Relaxed structures: InOBr on HfSSe

In the stack, the two sheets are strained by up to about 3% to share a cell.

The stack (Br24Hf15In24O24S15Se15), relaxed in r2SCAN+rVV10:
117
Lattice="10.9825 0 0 1.8268 16.1102 0 0 0 26.3462" pbc="T T F"
S 3.659 2.141 7.002
S 7.322 2.141 7
S 10.983 2.142 7.002
S 1.827 5.362 7.003
S 5.487 5.363 7
S 9.151 5.363 7.001
S 3.657 8.585 7.002
S 7.32 8.586 7.001
S 10.98 8.584 7.003
S 1.829 11.807 7.003
S 5.489 11.809 7.002
S 9.151 11.807 7.003
S 3.657 15.029 7.003
S 7.317 15.028 7.002
S 10.981 15.028 7.001
Hf 0 0.002 8.388
Hf 3.66 0.003 8.388
Hf 7.322 0.002 8.383
Hf 1.829 3.225 8.389
Hf 5.49 3.225 8.384
Hf 9.152 3.225 8.385
Hf 3.659 6.446 8.387
Hf 7.32 6.447 8.383
Hf 10.981 6.446 8.389
Hf 1.829 9.669 8.388
Hf 5.489 9.671 8.385
Hf 9.149 9.669 8.387
Hf 3.658 12.891 8.389
Hf 7.318 12.891 8.387
Hf 10.98 12.89 8.386
Se 1.829 1.081 10.002
Se 5.495 1.078 9.985
Se 9.147 1.079 9.985
Se 3.664 4.302 9.995
Se 7.318 4.303 9.976
Se 10.98 4.301 10.001
Se 1.829 7.523 9.999
Se 5.491 7.529 9.98
Se 9.147 7.525 9.994
Se 3.661 10.749 9.993
Se 7.319 10.748 9.992
Se 10.981 10.742 9.994
Se 1.826 13.969 9.995
Se 5.489 13.972 9.996
Se 9.152 13.964 9.985
Br 4.574 1.518 13.44
Br 10.079 1.515 13.441
Br 2.136 4.199 13.434
Br 7.636 4.196 13.45
Br 5.188 6.877 13.445
Br 10.683 6.882 13.433
Br 2.747 9.566 13.435
Br 8.243 9.565 13.433
Br 5.8 12.25 13.431
Br 11.289 12.259 13.434
Br 3.36 14.939 13.432
Br 8.845 14.947 13.439
In 0.311 0.169 15.395
In 5.801 0.169 15.396
In 3.36 2.854 15.395
In 8.852 2.854 15.398
In 0.919 5.538 15.394
In 6.41 5.539 15.399
In 3.968 8.224 15.397
In 9.461 8.223 15.394
In 1.528 10.909 15.395
In 7.019 10.909 15.394
In 4.578 13.594 15.394
In 10.07 13.594 15.396
O 1.835 1.512 16.06
O 7.326 1.512 16.059
O 4.885 4.197 16.06
O 10.376 4.198 16.06
O 2.443 6.882 16.059
O 7.935 6.883 16.059
O 5.494 9.567 16.058
O 10.985 9.568 16.059
O 3.053 12.252 16.058
O 8.544 12.253 16.058
O 6.103 14.937 16.059
O 11.594 14.938 16.059
O 4.581 1.511 16.726
O 10.071 1.512 16.726
O 2.139 4.197 16.725
O 7.63 4.197 16.728
O 5.189 6.883 16.727
O 10.68 6.883 16.725
O 2.748 9.568 16.725
O 8.239 9.568 16.725
O 5.798 12.252 16.724
O 11.29 12.252 16.725
O 3.357 14.937 16.724
O 8.849 14.937 16.726
In 3.055 0.169 17.389
In 8.547 0.168 17.389
In 0.614 2.853 17.389
In 6.105 2.853 17.389
In 3.664 5.538 17.389
In 9.156 5.538 17.389
In 1.223 8.223 17.389
In 6.715 8.223 17.389
In 4.274 10.908 17.389
In 9.764 10.908 17.389
In 1.832 13.594 17.389
In 7.323 13.594 17.389
Br 1.835 1.513 19.346
Br 7.327 1.513 19.347
Br 4.885 4.198 19.347
Br 10.377 4.198 19.347
Br 2.444 6.883 19.347
Br 7.936 6.883 19.347
Br 5.494 9.568 19.346
Br 10.986 9.568 19.346
Br 3.053 12.253 19.346
Br 8.545 12.253 19.346
Br 6.103 14.938 19.346
Br 11.595 14.938 19.346
